Relaxed point defects in Ag2CuPO4 (P1)

Each is one defect in a periodic cell, named by the atoms that it adds and removes. Nearby atoms may have rearranged, and its site needn't be the most stable one. Unless it was free, the lattice is the bulk crystal's, which may come from another functional.

Pd in place of one Cu atom (Ag16Cu7O32P8Pd, charge +1), loosely relaxed in r2SCAN:
64
Lattice="9.8857 0.0008 -0.0647 -1.211 -5.6111 8.4261 -4.6659 -4.2272 -8.3201" pbc="T T T"
Ag 2.569 -4.163 -6.445
Ag -2.407 -4.136 -6.386
O 5.551 -3.152 -5.361
O 0.67 -3.141 -5.375
O -1.095 -5.812 -5.307
O 3.834 -5.819 -5.343
Ag 2.599 -2.218 -4.167
Ag 2.159 -7.048 -4.121
Cu 4.461 -4.065 -4.078
Cu -0.452 -4.031 -4.104
O -3.934 -5.332 -3.091
O 1.013 -5.302 -3.113
O -1.771 -4.028 -2.731
O 3.207 -4.106 -2.634
Ag -0.467 -7.007 -2.217
Ag -0.051 -2.045 -2.206
Ag 4.897 -2.04 -2.237
Ag 4.423 -6.973 -2.104
P -2.951 -4.738 -2.065
P 1.955 -4.751 -2.019
O -2.326 -5.916 -1.231
O 2.479 -5.95 -1.152
O 6.201 -3.76 -1.189
O 2.948 -1.064 -1.206
O 7.901 -1.045 -1.207
O -4.236 -8.731 -1.121
O 0.767 -8.674 -1.114
O 1.207 -3.743 -1.135
Ag 4.932 -0.042 -0.051
Ag 4.459 -4.78 -0.047
Ag -0.017 -0.033 0.01
Cu 1.402 -6.837 0.138
Ag -0.472 -4.944 0.062
Cu 1.843 -1.893 0.106
Cu 6.797 -1.925 0.066
Pd -3.589 -6.683 0.181
O -2.041 -8.139 1.119
O 2.909 -8.101 1.09
O -1.578 -3.191 1.095
O 3.312 -3.187 1.086
O 0.139 -6.898 1.548
O 5.542 -2.032 1.487
O 0.616 -1.991 1.555
O 5.031 -6.813 1.691
Ag 1.8 -4.854 2.018
Ag 6.792 -4.759 2.064
P 4.29 -2.628 2.148
P -1.085 -7.557 2.192
P 3.798 -7.557 2.227
P -0.635 -2.619 2.179
O 4.804 -3.81 3.042
O -1.825 -6.554 3.086
O 3.01 -6.586 3.121
O -0.123 -3.803 3.076
Ag -3.515 -7.726 4.212
Ag 1.877 -2.855 4.201
Cu -1.223 -4.703 4.343
Cu 3.708 -4.749 4.289
O 0.272 -6.066 5.237
O 5.216 -6.037 5.251
O 2.454 -4.838 5.72
O 7.416 -4.839 5.698
P 1.207 -5.495 6.326
P 6.168 -5.471 6.328

Pd in place of one Cu atom (Ag16Cu7O32P8Pd, charge -1), loosely relaxed in r2SCAN:
64
Lattice="9.8857 0.0008 -0.0647 -1.211 -5.6111 8.4261 -4.6659 -4.2272 -8.3201" pbc="T T T"
Ag 2.559 -4.15 -6.453
Ag -2.424 -4.049 -6.545
O -1.247 -5.742 -5.416
O 3.739 -5.846 -5.317
O 0.645 -3.158 -5.258
O 5.492 -3.091 -5.318
Ag -2.376 -2.183 -4.25
Cu 4.424 -4.084 -4.072
Ag 2.592 -2.261 -4.143
Cu -0.543 -4.044 -4.045
O 0.9 -5.404 -3.072
O -3.902 -5.376 -3.04
O 3.13 -4.231 -2.672
O -1.851 -3.946 -2.668
Ag 5.051 -2.096 -2.316
Ag -0.055 -1.982 -2.273
Ag 4.305 -6.888 -2.162
P 1.851 -4.781 -2.031
P -2.989 -4.715 -1.98
Ag -0.736 -7.114 -1.94
O -3.257 -8.325 -1.664
O 7.782 -1.11 -1.261
O 0.871 -8.629 -1.216
O 1.138 -3.686 -1.222
O 6.05 -3.726 -1.199
O 2.348 -5.91 -1.068
O -2.378 -5.752 -1.02
O 2.852 -0.961 -1.011
Ag -5.737 -9.602 -0.079
Pd -4.037 -7.537 0.045
Ag 4.447 -5.01 0.01
Ag -0.489 -4.912 0.079
Cu 1.656 -1.854 0.115
Cu 6.721 -1.923 0.074
Cu 1.333 -6.736 0.267
O -1.816 -8.081 1.089
O 2.83 -8.093 1.138
O 8.125 -3.29 1.134
O 3.293 -3.237 1.058
O 0.448 -2.079 1.512
O 5.456 -1.967 1.484
O 4.982 -6.775 1.68
O 0.303 -6.908 1.818
Ag 6.673 -4.964 2.025
Ag 1.752 -4.765 2.074
P 4.199 -2.572 2.111
P 3.737 -7.518 2.24
P -0.765 -2.671 2.208
P -1.013 -7.554 2.276
O -1.815 -6.553 3.118
O 2.982 -6.508 3.095
O -0.198 -3.809 3.13
O 4.752 -3.675 3.085
Ag 6.75 -2.896 4.211
Cu 3.821 -4.731 4.301
Ag 1.906 -2.907 4.294
Cu -1.186 -4.659 4.477
O 5.588 -5.798 4.995
O 0.433 -5.966 5.267
O 2.943 -5.692 5.618
O 7.746 -4.969 5.989
P 1.536 -5.564 6.249
P 6.303 -5.45 6.299
Ag 3.794 -5.611 8.364

Pd in place of one Cu atom (Ag16Cu7O32P8Pd, atomic moments summing to 1 μB), loosely relaxed in r2SCAN:
64
Lattice="9.8857 0.0008 -0.0647 -1.211 -5.6111 8.4261 -4.6659 -4.2272 -8.3201" pbc="T T T"
Ag 2.574 -4.162 -6.463
Ag -2.413 -4.117 -6.392
O 0.674 -3.158 -5.388
O -1.103 -5.809 -5.311
O 3.83 -5.826 -5.342
O 5.523 -3.159 -5.346
Ag 2.569 -2.236 -4.173
Ag 2.153 -7.052 -4.116
Cu 4.433 -4.057 -4.069
Cu -0.458 -4.006 -4.119
O -3.912 -5.31 -3.105
O 1.023 -5.306 -3.119
O -1.735 -4.033 -2.727
O 3.223 -4.134 -2.608
Ag 4.873 -2.036 -2.26
Ag -0.478 -6.991 -2.205
Ag -0.067 -2.05 -2.209
Ag 4.44 -6.956 -2.103
P -2.934 -4.716 -2.073
P 1.954 -4.761 -2.015
O 2.47 -5.963 -1.15
O -2.329 -5.894 -1.233
O 6.216 -3.72 -1.225
O 2.919 -1.084 -1.208
O 7.886 -1.041 -1.203
O -4.247 -8.739 -1.131
O 0.765 -8.664 -1.126
O 1.209 -3.747 -1.139
Ag 4.448 -4.759 -0.072
Ag 4.92 -0.057 -0.071
Ag 9.853 -0.028 -0.054
Cu 1.387 -6.81 0.143
Ag -0.487 -4.955 0.066
Cu 1.819 -1.888 0.119
Cu 6.776 -1.918 0.071
Pd -3.589 -6.668 0.199
O -2.021 -8.155 1.107
O 2.905 -8.097 1.098
O -1.559 -3.177 1.083
O 3.311 -3.19 1.092
O 5.546 -2.051 1.507
O 0.157 -6.92 1.558
O 0.636 -1.995 1.591
O 5.046 -6.85 1.73
Ag 1.797 -4.854 2.017
Ag 6.784 -4.753 2.07
P -1.079 -7.57 2.183
P 3.789 -7.555 2.241
P -0.633 -2.619 2.182
P 4.284 -2.631 2.158
O -1.814 -6.559 3.067
O 2.999 -6.576 3.122
O -0.131 -3.81 3.076
O 4.786 -3.815 3.056
Ag -3.531 -7.719 4.194
Ag 1.867 -2.85 4.21
Cu -1.232 -4.686 4.35
Cu 3.682 -4.731 4.308
O 0.263 -6.071 5.224
O 5.213 -6.031 5.246
O 2.45 -4.866 5.74
O 7.42 -4.854 5.704
P 1.188 -5.51 6.325
P 6.162 -5.47 6.325
